Relaxed crystal structures

SrNiO2 (Pmmm), relaxed in r2SCAN+U:
{"group": "Pmmm", "cell": {"a": 3.417, "b": 3.872, "c": 4.067}, "sites": [["Sr", "1a", 0, 0, 0], ["Ni", "1h", 0.5, 0.5, 0.5], ["O", "1d", 0.5, 0, 0.5], ["O", "1f", 0.5, 0.5, 0]]}

SrMgO2 (P4/mmm), relaxed in r2SCAN+U:
{"group": "P4/mmm", "cell": {"a": 4.049, "c": 3.403}, "sites": [["Sr", "1a", 0, 0, 0], ["Mg", "1d", 0.5, 0.5, 0.5], ["O", "2e", 0, 0.5, 0.5]]}

NiHfO3 (R3c), relaxed in PBEsol:
{"group": "R3c", "cell": {"a": 5.144, "c": 14.328}, "sites": [["Ni", "6a", 0, 0, 0.294], ["Hf", "6a", 0, 0, -0.0077], ["O", "18b", 0.0232, 0.3627, 0.0572]]}

CaNiO3 (Pnma), relaxed in r2SCAN+U:
{"group": "Pnma", "cell": {"a": 5.282, "b": 7.419, "c": 5.254}, "sites": [["Ca", "4c", 0.0504, 0.25, 0.9897], ["Ni", "4b", 0, 0, 0.5], ["O", "4c", 0.491, 0.25, 0.0771], ["O", "8d", 0.2928, 0.0387, 0.705]]}

PbNi2SnO6 (R3), relaxed in r2SCAN+U:
{"group": "R3", "cell": {"a": 5.3, "c": 14.13}, "sites": [["Pb", "3a", 0, 0, 0.288], ["Sn", "3a", 0, 0, 0.793], ["Ni", "3a", 0, 0, 0.0002], ["Ni", "3a", 0, 0, 0.4965], ["O", "9b", 0.0288, 0.3573, 0.0669], ["O", "9b", 0.6362, 0.9477, 0.5637]]}
